Relaxed structures: Pa-3 MgSe2(100) on P42/mnm SnO2(110)

1 cell of MgSe2(100) on 2 of SnO2(110), with [001] along [001]; the film is strained by +4.3% and −0.5% in the plane and −0.9% along its normal. The learned potential PET-MAD placed the film on the substrate, for up to three pairs of terminations. DFT then relaxed up to 6 Å on each side of the interface, with the rest of the substrate held and the rest of the film rigid, and the same atoms of each slab alone.

The interface (12 Mg, 48 O, 24 Se and 24 Sn atoms), relaxed in r2SCAN+rVV10:
108
Lattice="6.4097 0 0 0 6.7203 0 0 0 51.2" pbc="T T F"
O 3.204 0 6.592
O 6.409 0 6.592
O 1.602 2.111 7.765
O 4.807 2.111 7.765
O 1.602 4.6 7.763
O 4.806 4.6 7.763
Sn 1.602 6.716 7.758
Sn 4.807 6.716 7.758
Sn 3.204 3.356 8.028
Sn 6.409 3.356 8.028
O 0.001 6.716 9.205
O 3.206 6.716 9.205
O -0.001 3.359 10.021
O 3.204 3.359 10.021
O 1.603 1.313 11.299
O 4.807 1.313 11.299
Sn 1.602 3.358 11.341
Sn 4.807 3.358 11.341
O 1.602 5.403 11.3
O 4.807 5.403 11.3
Sn 0 6.718 11.252
Sn 3.205 6.718 11.252
O 0 3.36 12.598
O 3.205 3.36 12.598
O 0 0 13.346
O 3.205 0 13.346
Sn 1.602 0 14.652
Sn 4.807 0 14.652
O 1.602 2.054 14.652
O 4.807 2.054 14.652
Sn 0 3.36 14.652
Sn 3.205 3.36 14.652
O 1.602 4.666 14.652
O 4.807 4.666 14.652
O 0 0 15.958
O 3.205 0 15.958
O 0 3.36 16.706
O 3.205 3.36 16.706
Sn 0 0 18.012
Sn 3.205 0 18.012
O 1.602 1.306 18.012
O 4.807 1.306 18.012
Sn 1.602 3.36 18.012
Sn 4.807 3.36 18.012
O 1.602 5.414 18.012
O 4.807 5.414 18.012
O 0 3.36 19.318
O 3.205 3.36 19.318
O 0 0 20.066
O 3.205 0 20.066
Sn 4.808 0.004 21.355
O 1.589 2.052 21.376
O 4.815 2.056 21.364
Sn 3.202 3.348 21.38
Sn 6.407 3.373 21.38
O 1.61 4.665 21.364
O 4.794 4.67 21.376
Sn 1.603 6.717 21.355
O 3.207 0.019 22.658
O 0.002 6.702 22.658
O 3.188 3.289 23.435
O 6.393 3.434 23.435
O 4.847 1.296 24.633
O 1.642 5.427 24.633
Sn 3.212 0.053 24.687
Sn 0.007 6.67 24.687
O 1.58 1.289 24.782
Sn 1.574 3.36 24.766
Sn 4.779 3.363 24.766
O 4.785 5.434 24.782
O 6.369 3.113 26.044
O 3.164 3.611 26.044
Se 3.636 0.67 27.423
Se 0.431 6.054 27.423
Mg 6.107 2.083 27.763
Mg 2.903 4.641 27.763
Se 2.216 2.191 28.622
Se 5.421 4.533 28.622
Se 5.437 1.062 30.377
Se 2.232 5.663 30.376
Mg 2.9 1.605 31.137
Mg 6.106 5.12 31.137
Se 0.381 2.429 31.777
Se 3.587 4.296 31.776
Se 3.6 0.966 33.626
Se 0.404 5.756 33.625
Mg 6.126 1.684 34.302
Mg 2.923 5.04 34.302
Se 2.245 2.395 34.973
Se 5.45 4.332 34.97
Se 5.447 0.966 36.817
Se 2.248 5.758 36.817
Mg 2.926 1.682 37.489
Mg 6.133 5.037 37.488
Se 0.401 2.389 38.163
Se 3.603 4.33 38.165
Se 3.6 0.966 40.008
Se 0.404 5.756 40.007
Mg 6.105 1.643 40.724
Mg 2.904 5.079 40.727
Se 2.215 2.414 41.296
Se 5.426 4.304 41.289
Se 5.524 0.962 43.344
Se 2.325 5.748 43.347
Mg 2.965 1.822 43.709
Mg 6.175 4.892 43.705
Se 0.532 2.426 44.611
Se 3.747 4.285 44.614

The strained slab of Pa-3 MgSe2(100) alone (12 Mg and 24 Se atoms), relaxed in r2SCAN+rVV10:
36
Lattice="6.4097 0 0 0 6.7203 0 0 0 30.72" pbc="T T F"
Se 3.732 0.931 6.654
Se 0.523 5.794 6.652
Mg 6.162 1.536 7.562
Mg 2.956 5.187 7.557
Se 2.309 2.396 7.918
Se 5.514 4.33 7.918
Se 5.413 0.957 9.977
Se 2.207 5.773 9.968
Mg 2.885 1.724 10.533
Mg 6.091 5.012 10.533
Se 0.385 2.409 11.269
Se 3.592 4.327 11.265
Se 3.568 0.969 13.08
Se 0.371 5.759 13.079
Mg 6.093 1.687 13.756
Mg 2.891 5.043 13.755
Se 2.212 2.398 14.427
Se 5.417 4.335 14.424
Se 5.415 0.969 16.271
Se 2.215 5.761 16.27
Mg 2.893 1.685 16.943
Mg 6.1 5.04 16.942
Se 0.368 2.392 17.617
Se 3.57 4.333 17.619
Se 3.568 0.969 19.462
Se 0.371 5.759 19.461
Mg 6.073 1.647 20.178
Mg 2.872 5.082 20.181
Se 2.182 2.417 20.75
Se 5.393 4.307 20.743
Se 5.491 0.965 22.798
Se 2.292 5.751 22.801
Mg 2.932 1.825 23.163
Mg 6.142 4.895 23.159
Se 0.5 2.429 24.065
Se 3.714 4.288 24.068
